Relaxed structures: Si/Ge0.9375Sn0.0625 on Si0.84Ge0.16(001)

Each layer is strained to the substrate's lattice, and an alloy is one quasirandom cell.

Bulk Si, strained in its (001) plane (Si), relaxed in r2SCAN+rVV10:
{"group": "I4_1/amd", "origin": 2, "cell": {"a": 3.866, "c": 5.406}, "sites": [["Si", "4a", 0, 0.25, 0.875]]}

Bulk Ge0.9375Sn0.0625, strained in its (001) plane (Ge0.9375Sn0.0625), relaxed in r2SCAN+rVV10:
{"group": "C2", "cell": {"a": 10.934, "b": 10.934, "c": 11.777, "beta": 90.0}, "sites": [["Ge", "2a", 0, 0.2523, 0], ["Ge", "2a", 0, 0.7499, 0], ["Ge", "2b", 0, 0.2501, 0.5], ["Ge", "2b", 0, 0.7381, 0.5], ["Ge", "4c", 0.0014, 0.4988, 0.7513], ["Ge", "4c", 0.0053, 0.0054, 0.7574], ["Ge", "4c", 0.123, 0.3748, 0.3729], ["Ge", "4c", 0.123, 0.3754, 0.8771], ["Ge", "4c", 0.1244, 0.6228, 0.1232], ["Ge", "4c", 0.1246, 0.1277, 0.6284], ["Ge", "4c", 0.1253, 0.1272, 0.1227], ["Ge", "4c", 0.126, 0.6222, 0.626], ["Ge", "4c", 0.1272, 0.8746, 0.877], ["Ge", "4c", 0.2442, 0.246, 0.7591], ["Ge", "4c", 0.2454, 0.5056, 0.4919], ["Ge", "4c", 0.2488, 0.4992, 0.9984], ["Ge", "4c", 0.2499, 0.2498, 0.2502], ["Sn", "4c", 0.1267, 0.8756, 0.3733]]}

A superlattice of the two layers (46 Ge, 48 Si and 2 Sn atoms), relaxed in r2SCAN:
96
Lattice="7.7315 0 0 0 7.7315 0 0 0 33.8856" pbc="T T T"
Si 3.872 0 0.668
Si 3.868 3.867 0.66
Si 7.731 3.878 0.681
Si 7.727 7.721 0.689
Si 1.938 3.871 2.018
Si 5.794 3.871 2.022
Si 1.939 7.728 2.021
Si 5.794 7.728 2.031
Si 1.935 1.934 3.371
Si 5.797 1.935 3.376
Si 1.939 5.799 3.379
Si 5.794 5.797 3.384
Si 0.001 1.934 4.727
Si 3.865 1.934 4.73
Si 0.001 5.798 4.729
Si 3.865 5.798 4.739
Si 0 0.001 6.083
Si 3.865 0.002 6.087
Si 0.001 3.866 6.083
Si 3.865 3.864 6.088
Si 1.932 0.001 7.439
Si 5.8 0.001 7.439
Si 1.932 3.865 7.439
Si 5.8 3.865 7.439
Si 1.932 1.934 8.793
Si 5.799 1.933 8.794
Si 1.932 5.798 8.792
Si 5.799 5.799 8.793
Si 0 1.934 10.147
Si 3.865 1.934 10.146
Si 0 5.798 10.147
Si 3.865 5.798 10.147
Si 0.001 0 11.498
Si 3.864 0 11.499
Si 0 3.865 11.503
Si 3.865 3.865 11.503
Si 5.799 0.001 12.847
Si 1.932 0.001 12.855
Si 1.932 3.865 12.859
Si 5.799 3.865 12.856
Si 1.932 1.931 14.215
Si 5.798 1.927 14.207
Si 1.93 5.8 14.211
Si 5.8 5.804 14.203
Si 3.869 1.927 15.56
Si 7.727 1.927 15.562
Si 3.869 5.804 15.551
Si 7.727 5.803 15.559
Ge 3.877 3.871 16.941
Ge 7.718 3.867 16.95
Ge -0.001 7.73 16.972
Ge 3.865 7.726 16.963
Ge 1.936 3.87 18.375
Ge 5.793 3.871 18.425
Ge 1.937 7.725 18.43
Ge 5.794 7.726 18.431
Ge 1.946 1.961 19.838
Ge 5.786 1.935 19.875
Ge 1.931 5.767 19.86
Ge 5.797 5.796 19.897
Ge 0.017 1.956 21.281
Ge 3.848 1.955 21.333
Ge 0.015 5.773 21.338
Ge 3.846 5.773 21.339
Ge 0.074 0.028 22.707
Ge 3.779 0 22.745
Ge 7.73 3.832 22.804
Ge 3.867 3.862 22.842
Ge 1.908 0.03 24.262
Sn 5.81 0.02 24.289
Ge 1.915 3.845 24.281
Ge 5.817 3.829 24.297
Ge 1.856 5.807 25.682
Ge 1.931 1.935 25.785
Ge 5.897 5.701 25.786
Ge 5.79 2.012 25.89
Ge 0.022 1.952 27.291
Ge 3.836 1.959 27.309
Ge 0.038 5.78 27.275
Sn 3.847 5.786 27.284
Ge 0.004 7.731 28.73
Ge 3.866 0.088 28.826
Ge 0.035 3.868 28.769
Ge 3.837 3.791 28.867
Ge 1.911 0.018 30.238
Ge 5.825 0.02 30.233
Ge 5.825 3.851 30.233
Ge 1.91 3.848 30.293
Ge 1.905 1.919 31.733
Ge 5.83 1.935 31.71
Ge 1.931 5.812 31.696
Ge 5.802 5.8 31.673
Ge 3.873 1.929 33.147
Ge 3.872 5.803 33.145
Ge 7.727 1.929 33.202
Ge 7.726 5.804 33.152
